Relaxed structures: R-3m GeSb2Te4(0001) on P21/m ZrS3(001)

5 cells of GeSb2Te4(0001) on 4 of ZrS3(001), with [10-10] along [010]; the film is strained by −1.4% and −3.4% in the plane and +2.6% along its normal. The learned potential PET-MAD placed the film on the substrate, for up to three pairs of terminations. DFT then relaxed up to 6 Å on each side of the interface, with the rest of the substrate held and the rest of the film rigid, and the same atoms of each slab alone.

The interface (10 Ge, 72 S, 20 Sb, 40 Te and 24 Zr atoms), relaxed in r2SCAN+rVV10:
166
Lattice="-7.2734 0 0 -3.6367 -10.2858 0 0 0 67.2" pbc="T T F"
S -10.007 -8.307 7.53
S -6.37 -8.307 7.53
S -6.364 -5.229 7.523
S -2.727 -5.229 7.523
S -6.37 -3.164 7.53
S -2.734 -3.164 7.53
S -6.364 -0.086 7.523
S -2.727 -0.086 7.523
Zr -8.184 -9.339 9.099
Zr -4.548 -9.339 9.099
Zr -8.184 -4.196 9.099
Zr -4.548 -4.196 9.099
S -8.183 -6.767 10.011
S -4.546 -6.767 10.011
S -4.546 -1.624 10.011
S -0.909 -1.624 10.011
S -10.002 -9.344 10.963
S -6.365 -9.344 10.963
S -6.365 -4.201 10.963
S -2.728 -4.201 10.963
Zr -6.364 -6.771 11.874
Zr -2.728 -6.771 11.874
Zr -6.364 -1.628 11.874
Zr -2.728 -1.628 11.874
S -8.183 -7.812 13.434
S -4.546 -7.812 13.434
S -8.183 -2.669 13.434
S -4.546 -2.669 13.434
S -8.183 -5.748 13.454
S -4.546 -5.748 13.454
S -4.546 -0.605 13.454
S -0.909 -0.605 13.454
S -10.001 -9.2 16.474
S -6.364 -9.2 16.474
S -6.364 -7.137 16.494
S -2.728 -7.137 16.494
S -6.364 -4.057 16.474
S -2.728 -4.057 16.474
S -6.364 -1.994 16.494
S -2.728 -1.994 16.494
Zr -8.183 -8.178 18.053
Zr -4.546 -8.178 18.053
Zr -8.183 -3.035 18.053
Zr -4.546 -3.035 18.053
S -8.183 -5.605 18.95
S -4.546 -5.605 18.95
S -4.546 -0.462 18.95
S -0.909 -0.462 18.95
S -10.001 -8.178 19.923
S -6.364 -8.178 19.923
S -6.364 -3.035 19.923
S -2.728 -3.035 19.923
Zr -6.364 -5.605 20.82
Zr -2.728 -5.605 20.82
Zr -6.364 -0.462 20.82
Zr -2.728 -0.462 20.82
S -8.183 -9.726 22.4
S -4.546 -9.726 22.4
S -8.183 -6.646 22.38
S -4.546 -6.646 22.38
S -8.183 -4.583 22.4
S -4.546 -4.583 22.4
S -4.546 -1.503 22.38
S -0.909 -1.503 22.38
S -10.001 -8.034 25.42
S -6.364 -8.034 25.42
S -6.364 -5.971 25.44
S -2.728 -5.971 25.44
S -6.364 -2.892 25.42
S -2.728 -2.892 25.42
S -6.364 -0.828 25.44
S -2.728 -0.828 25.44
Zr -8.183 -7.012 27
Zr -4.546 -7.012 27
Zr -4.546 -1.869 27
Zr -0.909 -1.869 27
S -8.185 -9.583 27.896
S -4.543 -9.583 27.896
S -8.182 -4.44 27.896
S -4.546 -4.44 27.896
S -6.364 -7.013 28.871
S -2.727 -7.011 28.872
S -6.364 -1.87 28.872
S -2.727 -1.868 28.871
Zr -10.001 -9.583 29.771
Zr -6.364 -9.583 29.763
Zr -6.364 -4.447 29.767
Zr -2.727 -4.434 29.767
S -8.178 -8.548 31.338
S -4.552 -8.549 31.339
S -8.194 -5.476 31.338
S -4.535 -5.476 31.338
S -8.172 -3.406 31.338
S -4.557 -3.405 31.339
S -4.541 -0.333 31.338
S -0.915 -0.333 31.338
Te -6.367 -9.588 34.607
Te -2.723 -7.52 34.584
Te -6.356 -5.472 34.604
Te -2.72 -3.417 34.605
Te -6.36 -1.369 34.583
Sb -3.939 -9.591 36.319
Sb -7.587 -7.532 36.333
Sb -3.944 -5.476 36.336
Sb -7.58 -3.418 36.335
Sb -3.951 -1.363 36.334
Te -8.813 -9.59 38.385
Te -5.175 -7.537 38.385
Te -8.811 -5.473 38.391
Te -5.174 -3.421 38.392
Te -1.538 -1.358 38.385
Ge -6.401 -9.596 40.095
Ge -2.764 -7.539 40.095
Ge -6.401 -5.482 40.095
Ge -2.764 -3.425 40.095
Ge -6.401 -1.367 40.095
Te -3.981 -9.594 41.822
Te -7.617 -7.537 41.822
Te -3.981 -5.479 41.822
Te -7.617 -3.422 41.822
Te -3.981 -1.365 41.822
Sb -8.833 -9.597 43.879
Sb -5.196 -7.54 43.879
Sb -8.833 -5.483 43.879
Sb -5.196 -3.426 43.879
Sb -1.56 -1.369 43.879
Te -6.42 -9.595 45.622
Te -2.783 -7.537 45.622
Te -6.42 -5.48 45.622
Te -2.783 -3.423 45.622
Te -6.42 -1.366 45.622
Te -3.953 -9.593 48.674
Te -7.589 -7.536 48.674
Te -3.953 -5.479 48.674
Te -7.589 -3.422 48.674
Te -3.953 -1.365 48.674
Sb -8.814 -9.593 50.418
Sb -5.178 -7.536 50.418
Sb -8.814 -5.479 50.418
Sb -5.177 -3.422 50.418
Sb -1.541 -1.365 50.418
Te -6.395 -9.593 52.474
Te -2.758 -7.536 52.474
Te -6.395 -5.479 52.474
Te -2.758 -3.422 52.474
Te -6.395 -1.365 52.474
Ge -3.976 -9.596 54.204
Ge -7.613 -7.539 54.204
Ge -3.976 -5.482 54.204
Ge -7.613 -3.425 54.204
Ge -3.976 -1.367 54.204
Te -8.846 -9.591 55.896
Te -5.209 -7.534 55.896
Te -8.846 -5.477 55.896
Te -5.209 -3.42 55.896
Te -1.573 -1.363 55.896
Sb -6.431 -9.595 57.955
Sb -2.794 -7.537 57.955
Sb -6.431 -5.48 57.955
Sb -2.794 -3.423 57.955
Sb -6.431 -1.366 57.955
Te -4.027 -9.594 59.697
Te -7.663 -7.536 59.697
Te -4.026 -5.479 59.697
Te -7.663 -3.422 59.697
Te -4.026 -1.365 59.697

The strained slab of R-3m GeSb2Te4(0001) alone (10 Ge, 20 Sb and 40 Te atoms), relaxed in r2SCAN+rVV10:
70
Lattice="-7.2734 0 0 -3.6367 -10.2858 0 0 0 38.4" pbc="T T F"
Te -6.358 -9.592 6.65
Te -2.722 -7.535 6.65
Te -6.358 -5.478 6.65
Te -2.722 -3.42 6.65
Te -6.358 -1.363 6.65
Sb -3.948 -9.589 8.392
Sb -7.585 -7.532 8.392
Sb -3.948 -5.475 8.392
Sb -7.585 -3.418 8.392
Sb -3.948 -1.361 8.392
Te -8.816 -9.59 10.452
Te -5.179 -7.533 10.452
Te -8.816 -5.476 10.452
Te -5.179 -3.418 10.452
Te -1.542 -1.361 10.452
Ge -6.412 -9.594 12.147
Ge -2.776 -7.537 12.147
Ge -6.412 -5.479 12.147
Ge -2.776 -3.422 12.147
Ge -6.412 -1.365 12.147
Te -3.993 -9.591 13.875
Te -7.629 -7.534 13.875
Te -3.993 -5.477 13.875
Te -7.629 -3.42 13.875
Te -3.993 -1.363 13.875
Sb -8.845 -9.595 15.931
Sb -5.208 -7.537 15.931
Sb -8.845 -5.48 15.931
Sb -5.208 -3.423 15.931
Sb -1.571 -1.366 15.931
Te -6.432 -9.592 17.675
Te -2.795 -7.535 17.675
Te -6.432 -5.478 17.675
Te -2.795 -3.421 17.675
Te -6.432 -1.364 17.675
Te -3.965 -9.591 20.726
Te -7.601 -7.534 20.726
Te -3.965 -5.476 20.726
Te -7.601 -3.419 20.726
Te -3.965 -1.362 20.726
Sb -8.826 -9.591 22.471
Sb -5.189 -7.534 22.471
Sb -8.826 -5.476 22.471
Sb -5.189 -3.419 22.471
Sb -1.553 -1.362 22.471
Te -6.407 -9.591 24.527
Te -2.77 -7.534 24.527
Te -6.407 -5.477 24.527
Te -2.77 -3.42 24.527
Te -6.406 -1.362 24.527
Ge -3.988 -9.594 26.256
Ge -7.625 -7.537 26.256
Ge -3.988 -5.479 26.256
Ge -7.625 -3.422 26.256
Ge -3.988 -1.365 26.256
Te -8.858 -9.589 27.948
Te -5.221 -7.532 27.948
Te -8.858 -5.474 27.948
Te -5.221 -3.417 27.948
Te -1.584 -1.36 27.948
Sb -6.442 -9.592 30.008
Sb -2.806 -7.535 30.008
Sb -6.442 -5.478 30.008
Sb -2.806 -3.421 30.008
Sb -6.442 -1.364 30.008
Te -4.038 -9.591 31.75
Te -7.675 -7.534 31.75
Te -4.038 -5.477 31.75
Te -7.675 -3.42 31.75
Te -4.038 -1.363 31.75
